Relaxed surfaces of Th2Rh2Pb (P4/mbm)

Miller indices refer to the conventional cell with roughly a = 7.8 Å, c = 3.8 Å. A slab's termination, or an adsorbate's site, needn't be the most stable one. Unless it was free, the lattice is the bulk crystal's, which may come from another functional.

A (201) slab with N added as an adsorbate (1 N, 6 Pb, 12 Rh and 12 Th atoms), relaxed in RPBE with the first 16 atoms held:
31
Lattice="7.9755 0 0 0 10.9904 0 0 0 22.5458" pbc="T T F"
Rh 6.815 1.889 7.005
Th 5.304 4.169 7.006
Rh 5.149 7.384 7.005
Th 6.659 9.664 7.006
Pb 3.938 0.857 7.052
Pb 0.05 6.352 7.052
Th 1.329 3.188 7.748
Th 2.658 8.683 7.748
Rh 1.016 0.056 7.867
Rh 2.971 5.552 7.867
Rh 6.993 4.357 9.233
Rh 4.97 9.852 9.233
Th 6.535 1.321 9.691
Th 5.428 6.816 9.691
Pb 3.988 3.609 10.023
Pb 0 9.105 10.023
Th 2.529 0.388 10.389
Th 1.461 5.92 10.367
Rh 1.058 2.944 10.735
Rh 2.989 8.31 10.785
Rh 6.971 6.766 12.078
Rh 5.18 1.712 12.199
Th 6.62 4.064 12.269
Th 5.431 9.581 12.456
Rh 2.801 0.143 12.994
Pb 3.997 6.381 12.965
Th 2.719 3.067 13.063
Rh 1.274 5.209 13.094
Th 1.124 8.678 13.154
Pb 7.908 1.023 13.281
N 7.257 9.676 13.662

A (201) slab with N added as an adsorbate (1 N, 6 Pb, 12 Rh and 12 Th atoms), relaxed in RPBE with the first 16 atoms held:
31
Lattice="7.9755 0 0 0 10.9904 0 0 0 22.5458" pbc="T T F"
Rh 6.815 1.889 7.005
Th 5.304 4.169 7.006
Rh 5.149 7.384 7.005
Th 6.659 9.664 7.006
Pb 3.938 0.857 7.052
Pb 0.05 6.352 7.052
Th 1.329 3.188 7.748
Th 2.658 8.683 7.748
Rh 1.016 0.056 7.867
Rh 2.971 5.552 7.867
Rh 6.993 4.357 9.233
Rh 4.97 9.852 9.233
Th 6.535 1.321 9.691
Th 5.428 6.816 9.691
Pb 3.988 3.609 10.023
Pb 0 9.105 10.023
Th 2.591 0.376 10.334
Th 1.422 5.902 10.386
Rh 1.039 2.787 10.619
Rh 2.981 8.381 10.729
Rh 5.023 1.387 12.084
Rh 6.803 7.257 12.208
Th 5.335 9.508 12.303
Th 6.779 3.972 12.47
Pb 7.932 0.688 12.823
Pb 4.069 6.194 12.858
Th 2.431 3.037 13.137
Rh 1.259 5.878 13.141
Th 1.358 8.528 13.092
Rh 2.773 10.737 13.067
N 0.547 3.881 13.764

A (201) slab (6 Pb, 12 Rh and 12 Th atoms), relaxed in RPBE with the first 16 atoms held:
30
Lattice="7.9755 0 0 0 10.9904 0 0 0 22.5458" pbc="T T F"
Rh 6.815 1.889 7.005
Th 5.304 4.169 7.006
Rh 5.149 7.384 7.005
Th 6.659 9.664 7.006
Pb 3.938 0.857 7.052
Pb 0.05 6.352 7.052
Th 1.329 3.188 7.748
Th 2.658 8.683 7.748
Rh 1.016 0.056 7.867
Rh 2.971 5.552 7.867
Rh 6.993 4.357 9.233
Rh 4.97 9.852 9.233
Th 6.535 1.321 9.691
Th 5.428 6.816 9.691
Pb 3.988 3.609 10.023
Pb 0 9.105 10.023
Th 2.547 0.401 10.356
Th 1.442 5.898 10.357
Rh 0.977 2.86 10.811
Rh 3.012 8.355 10.813
Rh 4.984 1.657 12.181
Rh 6.981 7.154 12.183
Th 6.649 4.027 12.3
Th 5.317 9.522 12.301
Pb 7.923 0.876 13.001
Th 2.673 3.056 13.037
Rh 1.171 5.314 13.048
Pb 4.041 6.369 13
Th 1.315 8.552 13.038
Rh 2.818 10.809 13.047
